Relaxed structures: Ti6Ga2N

One point defect at a time was put into Ti6Ga2N: N vacancy; Ga-on-Ti antisite (14-fold site). The perfect cell has 36 atoms. Its lattice was held, and the atoms relaxed.

A neutral N vacancy in Ti6Ga2N (P4/mmm), 36-atom cell, relaxed in r2SCAN:
{"group": "I4/mmm", "cell": {"a": 8.153, "c": 16.007}, "sites": [["Ga", "16m", 0.249, 0.249, 0.1257], ["N", "2b", 0, 0, 0.5], ["N", "4c", 0, 0.5, 0], ["Ti", "4e", 0, 0, 0.1273], ["Ti", "4e", 0, 0, 0.3705], ["Ti", "8g", 0, 0.5, 0.1308], ["Ti", "8i", 0, 0.2433, 0], ["Ti", "8j", 0, 0.2515, 0.5], ["Ti", "16n", 0, 0.2515, 0.2499]]}

A neutral N vacancy in Ti6Ga2N (P4/mmm), 36-atom cell, relaxed in PBEsol:
{"group": "I4/mmm", "cell": {"a": 8.103, "c": 15.822}, "sites": [["Ga", "16m", 0.2493, 0.2493, 0.1255], ["N", "2b", 0, 0, 0.5], ["N", "4c", 0, 0.5, 0], ["Ti", "4e", 0, 0, 0.1275], ["Ti", "4e", 0, 0, 0.3703], ["Ti", "8g", 0, 0.5, 0.1311], ["Ti", "8i", 0, 0.2441, 0], ["Ti", "8j", 0, 0.2513, 0.5], ["Ti", "16n", 0, 0.2508, 0.2496]]}

A neutral N vacancy in Ti6Ga2N (P4/mmm), 36-atom cell, relaxed in r2SCAN+SOC:
{"group": "I4/mmm", "cell": {"a": 8.151, "c": 16.019}, "sites": [["Ga", "16m", 0.249, 0.249, 0.1257], ["N", "2b", 0, 0, 0.5], ["N", "4c", 0, 0.5, 0], ["Ti", "4e", 0, 0, 0.1273], ["Ti", "4e", 0, 0, 0.3705], ["Ti", "8g", 0, 0.5, 0.1307], ["Ti", "8i", 0, 0.2432, 0], ["Ti", "8j", 0, 0.2515, 0.5], ["Ti", "16n", 0, 0.2518, 0.2499]]}

A neutral Ga-on-Ti antisite (14-fold site) in Ti6Ga2N (P4/mmm), 36-atom cell, relaxed in r2SCAN:
{"group": "Immm", "cell": {"a": 8.153, "b": 8.153, "c": 16.007}, "sites": [["Ga", "2a", 0, 0, 0], ["Ga", "8l", 0, 0.2505, 0.3753], ["Ga", "8l", 0, 0.2523, 0.1295], ["N", "4e", 0.248, 0.5, 0.5], ["N", "4f", 0.2486, 0, 0.5], ["Ti", "2b", 0, 0.5, 0.5], ["Ti", "2c", 0, 0, 0.5], ["Ti", "2d", 0, 0.5, 0], ["Ti", "4i", 0, 0, 0.2577], ["Ti", "4j", 0, 0.5, 0.2568], ["Ti", "8k", 0.25, 0.25, 0.25], ["Ti", "8m", 0.2396, 0, 0.1302], ["Ti", "8m", 0.24, 0.5, 0.1305], ["Ti", "8n", 0.2372, 0.2494, 0]]}

A neutral Ga-on-Ti antisite (14-fold site) in Ti6Ga2N (P4/mmm), 36-atom cell, relaxed in PBEsol:
{"group": "Immm", "cell": {"a": 8.103, "b": 8.103, "c": 15.822}, "sites": [["Ga", "2a", 0, 0, 0], ["Ga", "8l", 0, 0.2507, 0.3758], ["Ga", "8l", 0, 0.2526, 0.1294], ["N", "4e", 0.2485, 0.5, 0.5], ["N", "4f", 0.2492, 0, 0.5], ["Ti", "2b", 0, 0.5, 0.5], ["Ti", "2c", 0, 0, 0.5], ["Ti", "2d", 0, 0.5, 0], ["Ti", "4i", 0, 0, 0.2574], ["Ti", "4j", 0, 0.5, 0.2564], ["Ti", "8k", 0.25, 0.25, 0.25], ["Ti", "8m", 0.2403, 0, 0.1306], ["Ti", "8m", 0.2416, 0.5, 0.1308], ["Ti", "8n", 0.2381, 0.2495, 0]]}

A neutral Ga-on-Ti antisite (14-fold site) in Ti6Ga2N (P4/mmm), 36-atom cell, relaxed in r2SCAN+SOC:
{"group": "Immm", "cell": {"a": 8.151, "b": 8.151, "c": 16.019}, "sites": [["Ga", "2a", 0, 0, 0], ["Ga", "8l", 0, 0.2505, 0.3753], ["Ga", "8l", 0, 0.2523, 0.1294], ["N", "4e", 0.2481, 0.5, 0.5], ["N", "4f", 0.2486, 0, 0.5], ["Ti", "2b", 0, 0.5, 0.5], ["Ti", "2c", 0, 0, 0.5], ["Ti", "2d", 0, 0.5, 0], ["Ti", "4i", 0, 0, 0.2577], ["Ti", "4j", 0, 0.5, 0.2568], ["Ti", "8k", 0.25, 0.25, 0.25], ["Ti", "8m", 0.2397, 0, 0.1302], ["Ti", "8m", 0.24, 0.5, 0.1304], ["Ti", "8n", 0.2372, 0.2494, 0]]}
